Relaxed structures from a DFT study of Mo at the coincidence interface of Ru(0001) with N-terminated TiN(111)

They can include metastable forms and reference structures, such as a clean host or a free molecule. Learned potentials proposed many of the starting structures, and made any amorphous part.

A periodic cell (MoN52Ru95Ti39), relaxed in r2SCAN with the first 42 atoms held:
187
Lattice="10.8172 0 0 -5.4086 9.368 0 0 0 21.232" pbc="T T T"
Ti 9.142 0.447 17.533
Ti 2.053 4.12 17.533
Ti -0.006 6.266 17.526
Ti 2.904 6.96 17.526
Ti -2.039 8.423 17.533
Ti 0.849 9.133 17.526
Ti 4.146 1.973 17.613
Ti 7.047 2.635 17.568
Ti -0.863 3.334 17.613
Ti 4.995 4.84 17.568
Ti -2.886 5.515 17.568
Ti 5.872 7.684 17.613
Ti 1.249 1.207 17.658
N 6.658 4.33 18.434
N 5.812 1.442 18.498
N 8.687 2.13 18.496
N 3.737 3.673 18.496
N -1.236 5.042 18.498
N 4.58 6.506 18.498
N -3.269 7.188 18.496
N 1.652 5.78 18.646
N -0.401 7.94 18.646
N 2.496 8.638 18.646
N 2.963 0.699 18.653
N 0.832 2.946 18.653
N 5.36 9.345 18.653
Ru 1.287 4.35 20.306
Ru -1.457 8.971 20.306
Ru 3.917 9.037 20.306
Ru 2.669 1.918 20.371
Ru 5.381 1.933 20.412
Ru 8.085 2.048 20.424
Ru -0.076 2.082 20.371
Ru 3.967 4.235 20.424
Ru 6.658 4.33 20.426
Ru -1.445 4.423 20.412
Ru 2.571 6.641 20.393
Ru 5.22 6.634 20.412
Ru -2.897 6.708 20.424
Ru -0.116 6.714 20.393
Ru -4.254 8.991 20.371
Ru 1.291 9.004 20.393
Ru -0.095 0.434 1.208
Ru 2.608 0.414 1.209
Ru 5.307 0.411 1.223
Ru 8.025 0.425 1.214
Ru 3.963 2.749 1.24
Ru -1.427 2.773 1.239
Ru 1.271 2.762 1.21
Ru -0.076 5.103 1.224
Ru 2.615 5.102 1.214
Ru 1.261 7.45 1.211
Ru -4.162 7.46 1.24
Ru -1.448 7.451 1.213
Ru 3.96 7.463 1.224
Ru 6.675 2.771 1.255
Ru -2.801 5.108 1.251
Ru 5.319 5.1 1.251
Ru 1.282 4.322 3.344
Ru -0.078 6.663 3.344
Ru 2.628 6.659 3.345
Ru -1.43 8.997 3.344
Ru 1.277 9.006 3.348
Ru 3.976 9.008 3.34
Ru -0.07 1.983 3.358
Ru 2.631 1.973 3.358
Ru 5.342 1.973 3.36
Ru 8.039 1.984 3.358
Ru -1.429 4.331 3.365
Ru 3.984 4.314 3.366
Ru 6.686 4.319 3.366
Ru -2.784 6.662 3.356
Ru 5.323 6.657 3.358
Ru -4.137 9.004 3.355
Ru -0.056 0.405 5.489
Ru 2.649 0.419 5.498
Ru 5.348 0.414 5.514
Ru 8.05 0.402 5.502
Ru -1.409 2.752 5.49
Ru 1.292 2.756 5.501
Ru 3.998 2.756 5.498
Ru 6.697 2.758 5.53
Ru -2.761 5.091 5.511
Ru -0.057 5.093 5.526
Ru 2.647 5.099 5.52
Ru 5.356 5.098 5.508
Ru -4.109 7.441 5.498
Ru -1.407 7.439 5.515
Ru 1.292 7.438 5.516
Ru 4 7.437 5.517
Ru -0.043 1.96 7.599
Ru 2.664 1.975 7.613
Ru 8.048 1.972 7.632
Ru 1.315 4.309 7.629
Ru 4.039 4.318 7.645
Ru -2.748 6.629 7.633
Ru 5.374 6.643 7.641
Ru -4.096 8.997 7.604
Ru -1.4 8.997 7.627
Ru 4.011 8.999 7.609
Ru 5.384 1.986 7.681
Ru -1.405 4.31 7.651
Ru 6.719 4.298 7.684
Ru -0.036 6.644 7.654
Ru 2.656 6.658 7.655
Ru 1.297 8.996 7.651
Ru 8.059 0.317 9.693
Ru -0.029 0.356 9.654
Ru 5.343 0.423 9.719
Ru 2.677 0.466 9.66
Ru -1.398 2.664 9.653
Ru 1.249 2.743 9.661
Ru 3.959 2.837 9.701
Ru -0.049 5.071 9.733
Ru 2.647 5.114 9.7
Ru -3.993 7.439 9.68
Ru 1.317 7.427 9.731
Ru 4.07 7.399 9.688
Ru -1.346 7.455 9.685
Ru -2.658 5.073 9.793
Ru 5.387 5.162 9.782
Mo 6.766 2.65 10.034
N 6.622 4.344 11.311
N 1.597 5.796 11.43
N 5.79 1.464 11.488
N 8.629 2.214 11.479
N -1.272 5.095 11.475
N 4.506 6.482 11.493
N -0.428 7.952 11.488
N 2.448 8.635 11.485
N 10.744 0.044 11.627
N 2.885 0.706 11.635
N 0.81 2.923 11.613
N 3.679 3.609 11.569
N -3.39 7.247 11.598
Ti 4.569 0.244 12.549
Ti 7.478 0.958 12.528
Ti -0.477 1.742 12.479
Ti 2.456 2.393 12.506
Ti 8.309 3.91 12.541
Ti 3.251 5.281 12.549
Ti 6.161 6.023 12.501
Ti -1.711 6.782 12.53
Ti 4.101 8.176 12.541
Ti -3.816 8.915 12.502
Ti 5.329 3.127 12.576
Ti 0.375 4.611 12.566
Ti 1.213 7.459 12.578
N 9.121 0.492 13.842
N 7.039 2.667 13.812
N -0.881 3.38 13.828
N 4.968 4.823 13.819
N -2.944 5.54 13.818
N -0.033 6.264 13.83
N 2.885 6.976 13.828
N 5.798 7.693 13.844
N 0.807 9.15 13.828
N 1.205 1.221 13.879
N 4.13 1.946 13.854
N 2.038 4.101 13.852
N -2.1 8.433 13.858
Ti 5.806 1.442 15.044
Ti 8.7 2.172 15.032
Ti 3.714 3.629 15.046
Ti 6.637 4.338 15.02
Ti -1.25 5.065 15.041
Ti 1.646 5.802 15.046
Ti 4.539 6.506 15.032
Ti -3.34 7.211 15.039
Ti -0.419 7.922 15.041
Ti 2.453 8.652 15.038
Ti 10.79 0.012 15.066
Ti 2.9 0.746 15.069
Ti 0.794 2.902 15.065
N 7.481 0.967 16.24
N 5.389 3.133 16.217
N 8.308 3.854 16.214
N 3.305 5.296 16.244
N 6.226 6.025 16.216
N -1.675 6.747 16.241
N 4.563 0.252 16.254
N -0.42 1.691 16.281
N 2.469 2.402 16.285
N 0.401 4.577 16.257
N 1.236 7.458 16.264
N 4.146 8.178 16.252
N -3.765 8.913 16.278

A periodic cell (MoN52Ru95Ti39), relaxed in r2SCAN with the first 42 atoms held:
187
Lattice="10.8172 0 0 -5.4086 9.368 0 0 0 21.232" pbc="T T T"
Ti 9.142 0.447 17.533
Ti 2.053 4.12 17.533
Ti -0.006 6.266 17.526
Ti 2.904 6.96 17.526
Ti -2.039 8.423 17.533
Ti 0.849 9.133 17.526
Ti 4.146 1.973 17.613
Ti 7.047 2.635 17.568
Ti -0.863 3.334 17.613
Ti 4.995 4.84 17.568
Ti -2.886 5.515 17.568
Ti 5.872 7.684 17.613
Ti 1.249 1.207 17.658
N 6.658 4.33 18.434
N 5.812 1.442 18.498
N 8.687 2.13 18.496
N 3.737 3.673 18.496
N -1.236 5.042 18.498
N 4.58 6.506 18.498
N -3.269 7.188 18.496
N 1.652 5.78 18.646
N -0.401 7.94 18.646
N 2.496 8.638 18.646
N 2.963 0.699 18.653
N 0.832 2.946 18.653
N 5.36 9.345 18.653
Ru 1.287 4.35 20.306
Ru -1.457 8.971 20.306
Ru 3.917 9.037 20.306
Ru 2.669 1.918 20.371
Ru 5.381 1.933 20.412
Ru 8.085 2.048 20.424
Ru -0.076 2.082 20.371
Ru 3.967 4.235 20.424
Ru 6.658 4.33 20.426
Ru -1.445 4.423 20.412
Ru 2.571 6.641 20.393
Ru 5.22 6.634 20.412
Ru -2.897 6.708 20.424
Ru -0.116 6.714 20.393
Ru -4.254 8.991 20.371
Ru 1.291 9.004 20.393
Ru -0.108 0.437 1.21
Ru 2.595 0.419 1.211
Ru 5.292 0.414 1.222
Ru 8.014 0.431 1.21
Ru -1.44 2.776 1.24
Ru 1.258 2.768 1.211
Ru 3.95 2.752 1.24
Ru 6.662 2.775 1.25
Ru -2.815 5.113 1.249
Ru -0.086 5.107 1.222
Ru 2.601 5.105 1.21
Ru 5.307 5.105 1.249
Ru -4.174 7.464 1.24
Ru -1.461 7.457 1.21
Ru 1.248 7.453 1.217
Ru 3.948 7.471 1.222
Ru 1.256 4.332 3.35
Ru -0.107 6.672 3.344
Ru 2.602 6.669 3.343
Ru 1.251 9.016 3.344
Ru 3.947 9.019 3.349
Ru -0.1 1.992 3.359
Ru 2.603 1.981 3.36
Ru 5.314 1.984 3.355
Ru 8.011 1.994 3.353
Ru -1.457 4.34 3.356
Ru 3.958 4.325 3.354
Ru 6.658 4.33 3.363
Ru -2.814 6.669 3.354
Ru 5.297 6.666 3.355
Ru -4.166 9.014 3.359
Ru -1.457 9.006 3.35
Ru -0.103 0.424 5.501
Ru 2.602 0.431 5.501
Ru 5.296 0.433 5.511
Ru 8.009 0.427 5.504
Ru -1.457 2.764 5.5
Ru 1.243 2.77 5.501
Ru 3.947 2.772 5.499
Ru 6.649 2.775 5.511
Ru -2.809 5.104 5.512
Ru -0.104 5.103 5.512
Ru 2.599 5.112 5.503
Ru 5.311 5.116 5.511
Ru -4.157 7.457 5.499
Ru -1.457 7.455 5.504
Ru 1.247 7.454 5.526
Ru 3.96 7.459 5.511
Ru -0.107 1.984 7.612
Ru 2.598 1.992 7.612
Ru 7.986 2 7.637
Ru 1.254 4.334 7.616
Ru 3.974 4.343 7.637
Ru -2.808 6.647 7.636
Ru -0.084 6.668 7.632
Ru 2.594 6.692 7.632
Ru -4.156 9.013 7.612
Ru -1.456 9.007 7.616
Ru 1.233 8.999 7.633
Ru 3.946 9.018 7.616
Ru 5.304 1.997 7.652
Ru -1.464 4.325 7.652
Ru 6.656 4.33 7.683
Ru 5.312 6.667 7.652
Ru -0.082 0.374 9.659
Ru 7.989 0.371 9.665
Ru 2.632 0.473 9.66
Ru 5.294 0.455 9.71
Ru -1.499 2.663 9.695
Ru 1.193 2.777 9.659
Ru 3.883 2.857 9.695
Ru -0.125 5.09 9.709
Ru 2.561 5.156 9.665
Ru 3.982 7.448 9.709
Ru -4.049 7.468 9.695
Ru -1.401 7.465 9.665
Ru 6.584 2.721 9.792
Ru -2.732 5.072 9.792
Ru 5.297 5.199 9.791
Mo 1.248 7.454 9.989
N 6.659 4.329 11.296
N 1.639 5.844 11.449
N -0.34 7.924 11.447
N 2.448 8.595 11.447
N 5.854 1.415 11.479
N -1.23 5.095 11.48
N 4.534 6.486 11.479
N 10.781 0.02 11.629
N 2.923 0.689 11.629
N 8.773 2.172 11.583
N 0.862 2.917 11.629
N 3.73 3.58 11.583
N -3.345 7.243 11.582
Ti 7.532 0.959 12.534
Ti -0.393 1.718 12.508
Ti 2.512 2.377 12.507
Ti 5.427 3.088 12.49
Ti 8.353 3.887 12.491
Ti 3.302 5.261 12.534
Ti 6.199 6.022 12.489
Ti -1.674 6.774 12.535
Ti -3.778 8.9 12.507
Ti 4.6 0.238 12.559
Ti 0.417 4.596 12.559
Ti 4.142 8.162 12.558
Ti 1.249 7.455 12.701
N 9.151 0.476 13.849
N 4.172 1.933 13.84
N 7.068 2.657 13.802
N -0.839 3.377 13.84
N 2.073 4.099 13.85
N 5.003 4.814 13.802
N -2.914 5.523 13.802
N -0.009 6.251 13.847
N 2.92 6.965 13.848
N 5.824 7.682 13.839
N -2.067 8.419 13.85
N 0.837 9.145 13.848
N 1.249 1.208 13.894
Ti 5.828 1.424 15.036
Ti 8.732 2.168 15.033
Ti 3.748 3.616 15.033
Ti 6.658 4.331 14.999
Ti -1.228 5.065 15.035
Ti 4.556 6.503 15.035
Ti -3.324 7.208 15.033
Ti 10.815 0 15.07
Ti 2.921 0.729 15.071
Ti 0.828 2.896 15.071
Ti 1.672 5.79 15.057
Ti -0.403 7.919 15.057
Ti 2.48 8.652 15.057
N 7.498 0.968 16.243
N 5.407 3.13 16.209
N 8.323 3.848 16.209
N 3.326 5.284 16.242
N 6.244 6.014 16.209
N -1.667 6.74 16.243
N 4.578 0.25 16.258
N -0.402 1.688 16.284
N 2.49 2.398 16.284
N 0.415 4.57 16.258
N 1.249 7.453 16.272
N 4.164 8.172 16.258
N -3.749 8.906 16.284

A periodic cell (MoN52Ru95Ti39), relaxed in r2SCAN with the first 42 atoms held:
187
Lattice="10.8172 0 0 -5.4086 9.368 0 0 0 21.232" pbc="T T T"
Ti 9.142 0.447 17.533
Ti 2.053 4.12 17.533
Ti -0.006 6.266 17.526
Ti 2.904 6.96 17.526
Ti -2.039 8.423 17.533
Ti 0.849 9.133 17.526
Ti 4.146 1.973 17.613
Ti 7.047 2.635 17.568
Ti -0.863 3.334 17.613
Ti 4.995 4.84 17.568
Ti -2.886 5.515 17.568
Ti 5.872 7.684 17.613
Ti 1.249 1.207 17.658
N 6.658 4.33 18.434
N 5.812 1.442 18.498
N 8.687 2.13 18.496
N 3.737 3.673 18.496
N -1.236 5.042 18.498
N 4.58 6.506 18.498
N -3.269 7.188 18.496
N 1.652 5.78 18.646
N -0.401 7.94 18.646
N 2.496 8.638 18.646
N 2.963 0.699 18.653
N 0.832 2.946 18.653
N 5.36 9.345 18.653
Ru 1.287 4.35 20.306
Ru -1.457 8.971 20.306
Ru 3.917 9.037 20.306
Ru 2.669 1.918 20.371
Ru 5.381 1.933 20.412
Ru 8.085 2.048 20.424
Ru -0.076 2.082 20.371
Ru 3.967 4.235 20.424
Ru 6.658 4.33 20.426
Ru -1.445 4.423 20.412
Ru 2.571 6.641 20.393
Ru 5.22 6.634 20.412
Ru -2.897 6.708 20.424
Ru -0.116 6.714 20.393
Ru -4.254 8.991 20.371
Ru 1.291 9.004 20.393
Ru 2.617 0.441 1.208
Ru 5.319 0.44 1.225
Ru -0.085 0.463 1.213
Ru 8.036 0.453 1.214
Ru -1.416 2.8 1.245
Ru 1.28 2.792 1.209
Ru 3.974 2.776 1.24
Ru 6.685 2.8 1.25
Ru -2.794 5.136 1.25
Ru -0.064 5.13 1.224
Ru 2.623 5.131 1.214
Ru -4.152 7.488 1.241
Ru -1.439 7.48 1.212
Ru 1.272 7.477 1.209
Ru 3.969 7.496 1.224
Ru 5.33 5.129 1.252
Ru -0.056 6.724 3.337
Ru 2.648 6.723 3.349
Ru -1.412 9.059 3.338
Ru 1.301 9.066 3.343
Ru -0.053 2.048 3.369
Ru 2.651 2.034 3.358
Ru 5.361 2.037 3.358
Ru 8.063 2.045 3.357
Ru -1.407 4.389 3.357
Ru 1.3 4.384 3.353
Ru 4.003 4.378 3.357
Ru 6.704 4.382 3.371
Ru -2.768 6.723 3.356
Ru 5.342 6.719 3.361
Ru -4.121 9.065 3.357
Ru 3.995 9.073 3.353
Ru -0.027 0.504 5.502
Ru 2.68 0.512 5.487
Ru 5.387 0.518 5.508
Ru 8.09 0.52 5.522
Ru -1.379 2.857 5.527
Ru 1.326 2.854 5.498
Ru 4.031 2.859 5.498
Ru 6.74 2.861 5.503
Ru -2.726 5.194 5.498
Ru -0.017 5.2 5.514
Ru 2.681 5.201 5.519
Ru 5.393 5.205 5.521
Ru -4.077 7.543 5.503
Ru -1.368 7.544 5.499
Ru 1.331 7.547 5.515
Ru 4.035 7.548 5.532
Ru -0.022 2.101 7.635
Ru 2.712 2.091 7.596
Ru 5.417 2.112 7.627
Ru 1.349 4.442 7.626
Ru 4.076 4.448 7.631
Ru -2.697 6.767 7.62
Ru 0.015 6.782 7.642
Ru 2.703 6.796 7.65
Ru -4.053 9.129 7.61
Ru -1.356 9.126 7.601
Ru 8.123 2.127 7.695
Ru -1.347 4.441 7.662
Ru 6.77 4.446 7.666
Ru 5.412 6.782 7.652
Ru 1.363 9.139 7.661
Ru 4.039 9.152 7.652
Ru 1.358 2.863 9.635
Ru 0.019 0.474 9.678
Ru 2.735 0.568 9.653
Ru 5.418 0.64 9.674
Ru 4.016 2.962 9.683
Ru -2.631 5.275 9.731
Ru 2.683 5.252 9.678
Ru -3.942 7.565 9.67
Ru -1.253 7.616 9.683
Ru 1.401 7.623 9.717
Ru 4.087 7.551 9.705
Ru 8.119 0.569 9.809
Ru 6.692 2.946 9.751
Ru 0.097 5.266 9.769
Ru 5.428 5.307 9.791
Mo -1.202 2.897 9.978
N -1.297 4.84 11.31
N 6.556 4.28 11.398
N 1.584 5.708 11.437
N 2.448 8.548 11.448
N 8.665 1.986 11.482
N 4.499 6.42 11.466
N -0.463 7.843 11.544
N 2.845 0.656 11.642
N 5.785 1.331 11.553
N 0.706 2.813 11.552
N 3.675 3.533 11.591
N -3.427 7.16 11.584
N 5.333 9.319 11.625
Ti 4.516 0.14 12.512
Ti 2.414 2.342 12.494
Ti 5.349 3.002 12.478
Ti 8.231 3.777 12.531
Ti 3.246 5.214 12.548
Ti 6.141 5.926 12.526
Ti -1.75 6.644 12.468
Ti -3.826 8.823 12.51
Ti 7.457 0.859 12.588
Ti -0.451 1.609 12.595
Ti 0.378 4.526 12.571
Ti 1.196 7.388 12.569
Ti 4.101 8.087 12.563
N 7.02 2.598 13.81
N -0.897 3.31 13.825
N 2.012 4.033 13.835
N 4.944 4.764 13.825
N -2.954 5.46 13.797
N -0.057 6.186 13.806
N 2.868 6.913 13.828
N -2.118 8.346 13.845
N 0.781 9.076 13.837
N 9.106 0.418 13.865
N 1.205 1.156 13.891
N 4.105 1.884 13.851
N 5.785 7.633 13.854
Ti 5.783 1.393 15.035
Ti 8.699 2.122 15.049
Ti 3.696 3.585 15.037
Ti 6.614 4.281 15.009
Ti -1.268 4.995 15.022
Ti 1.629 5.744 15.034
Ti 4.522 6.472 15.049
Ti -3.353 7.15 15.025
Ti -0.433 7.855 15.023
Ti 2.446 8.596 15.044
Ti 2.871 0.696 15.068
Ti 0.779 2.852 15.075
Ti 5.366 9.324 15.083
N 4.553 0.213 16.244
N 7.467 0.933 16.24
N 5.373 3.093 16.213
N 8.295 3.817 16.212
N 3.297 5.263 16.242
N 6.216 5.985 16.212
N -1.686 6.706 16.232
N -0.426 1.661 16.292
N 2.466 2.368 16.284
N 0.39 4.547 16.255
N 1.225 7.426 16.262
N 4.136 8.145 16.264
N -3.766 8.871 16.278

A periodic cell (MoN52Ru95Ti39), relaxed in r2SCAN with the first 42 atoms held:
187
Lattice="10.8172 0 0 -5.4086 9.368 0 0 0 21.232" pbc="T T T"
Ti 9.142 0.447 17.533
Ti 2.053 4.12 17.533
Ti -0.006 6.266 17.526
Ti 2.904 6.96 17.526
Ti -2.039 8.423 17.533
Ti 0.849 9.133 17.526
Ti 4.146 1.973 17.613
Ti 7.047 2.635 17.568
Ti -0.863 3.334 17.613
Ti 4.995 4.84 17.568
Ti -2.886 5.515 17.568
Ti 5.872 7.684 17.613
Ti 1.249 1.207 17.658
N 6.658 4.33 18.434
N 5.812 1.442 18.498
N 8.687 2.13 18.496
N 3.737 3.673 18.496
N -1.236 5.042 18.498
N 4.58 6.506 18.498
N -3.269 7.188 18.496
N 1.652 5.78 18.646
N -0.401 7.94 18.646
N 2.496 8.638 18.646
N 2.963 0.699 18.653
N 0.832 2.946 18.653
N 5.36 9.345 18.653
Ru 1.287 4.35 20.306
Ru -1.457 8.971 20.306
Ru 3.917 9.037 20.306
Ru 2.669 1.918 20.371
Ru 5.381 1.933 20.412
Ru 8.085 2.048 20.424
Ru -0.076 2.082 20.371
Ru 3.967 4.235 20.424
Ru 6.658 4.33 20.426
Ru -1.445 4.423 20.412
Ru 2.571 6.641 20.393
Ru 5.22 6.634 20.412
Ru -2.897 6.708 20.424
Ru -0.116 6.714 20.393
Ru -4.254 8.991 20.371
Ru 1.291 9.004 20.393
Ru -0.11 0.443 1.21
Ru 2.59 0.427 1.21
Ru 5.29 0.423 1.223
Ru 8.009 0.438 1.213
Ru -1.443 2.784 1.24
Ru 1.256 2.775 1.209
Ru 3.946 2.761 1.241
Ru -2.818 5.12 1.249
Ru -0.091 5.116 1.222
Ru 2.599 5.113 1.212
Ru -4.178 7.473 1.24
Ru -1.464 7.464 1.212
Ru 1.245 7.461 1.21
Ru 3.945 7.476 1.227
Ru 6.658 2.783 1.251
Ru 5.303 5.112 1.252
Ru 1.248 4.347 3.341
Ru -0.113 6.689 3.34
Ru 2.594 6.687 3.346
Ru -1.465 9.023 3.343
Ru 1.245 9.031 3.344
Ru 3.94 9.034 3.343
Ru -0.107 2.009 3.355
Ru 2.596 1.998 3.359
Ru 5.306 2 3.36
Ru 8.004 2.01 3.353
Ru 3.949 4.345 3.361
Ru 6.652 4.346 3.362
Ru -1.462 4.358 3.356
Ru -2.818 6.686 3.353
Ru 5.288 6.685 3.359
Ru -4.174 9.03 3.364
Ru -0.112 0.449 5.493
Ru 2.591 0.46 5.499
Ru 5.288 0.458 5.518
Ru 7.987 0.455 5.51
Ru -1.467 2.792 5.493
Ru 1.231 2.796 5.497
Ru 3.935 2.805 5.503
Ru 6.634 2.804 5.507
Ru -2.821 5.132 5.506
Ru -0.116 5.137 5.516
Ru 2.589 5.138 5.506
Ru 5.294 5.145 5.509
Ru -4.166 7.485 5.494
Ru -1.463 7.479 5.512
Ru 1.234 7.485 5.508
Ru 3.941 7.482 5.539
Ru -0.122 2.015 7.605
Ru 2.579 2.028 7.609
Ru 5.287 2.039 7.645
Ru 7.97 2.046 7.626
Ru -1.48 4.362 7.649
Ru 1.236 4.361 7.611
Ru 3.96 4.396 7.644
Ru -2.819 6.676 7.631
Ru -4.17 9.047 7.606
Ru -1.48 9.043 7.616
Ru 1.225 9.045 7.648
Ru 3.94 9.053 7.623
Ru 6.636 4.373 7.678
Ru -0.109 6.708 7.65
Ru 2.588 6.724 7.668
Ru 5.294 6.709 7.659
Ru -0.074 0.405 9.657
Ru 2.612 0.507 9.661
Ru 5.281 0.519 9.692
Ru 7.962 0.464 9.674
Ru -1.508 2.708 9.685
Ru 1.174 2.797 9.66
Ru 3.871 2.903 9.684
Ru -0.143 5.115 9.699
Ru 2.518 5.177 9.692
Ru -4.046 7.508 9.682
Ru -1.438 7.506 9.696
Ru 1.231 7.527 9.75
Ru 6.552 2.789 9.774
Ru -2.757 5.108 9.797
Ru 5.259 5.263 9.815
Mo 3.857 7.539 9.867
N 6.652 4.325 11.312
N 2.578 8.551 11.378
N 5.875 1.395 11.481
N -1.233 5.065 11.477
N 1.671 5.751 11.507
N 4.568 6.478 11.491
N -0.368 7.907 11.466
N 2.923 0.674 11.631
N 8.771 2.134 11.56
N 0.87 2.888 11.634
N 3.749 3.545 11.599
N -3.343 7.226 11.573
N 5.362 9.344 11.624
Ti 4.61 0.203 12.536
Ti 7.545 0.92 12.54
Ti -0.39 1.685 12.494
Ti 2.519 2.355 12.513
Ti 5.444 3.055 12.489
Ti 8.358 3.849 12.481
Ti 0.432 4.575 12.547
Ti 3.323 5.228 12.533
Ti 6.231 5.992 12.517
Ti -1.667 6.749 12.528
Ti -3.777 8.881 12.508
Ti 1.252 7.412 12.59
Ti 4.163 8.148 12.671
N 4.182 1.913 13.847
N 7.082 2.634 13.799
N -0.837 3.352 13.84
N 5.011 4.795 13.815
N -2.905 5.507 13.803
N 0.004 6.232 13.826
N 2.919 6.941 13.844
N 0.852 9.115 13.817
N 9.165 0.465 13.862
N 1.254 1.191 13.895
N 2.081 4.075 13.86
N 5.84 7.669 13.857
N -2.061 8.403 13.851
Ti 5.833 1.408 15.032
Ti 8.74 2.139 15.029
Ti 3.757 3.603 15.042
Ti 6.667 4.309 15.003
Ti -1.23 5.048 15.031
Ti 1.683 5.786 15.041
Ti -3.319 7.198 15.036
Ti -0.386 7.905 15.036
Ti 2.931 0.713 15.07
Ti 0.831 2.88 15.073
Ti 4.569 6.487 15.056
Ti 2.476 8.63 15.055
Ti -5.399 9.357 15.082
N 7.498 0.954 16.242
N 5.414 3.113 16.211
N 8.332 3.838 16.208
N 3.328 5.275 16.245
N 6.251 6 16.213
N -1.657 6.73 16.237
N 4.583 0.237 16.254
N -0.398 1.682 16.288
N 2.494 2.389 16.282
N 0.418 4.562 16.252
N 1.249 7.444 16.269
N 4.165 8.162 16.263
N -3.741 8.898 16.288
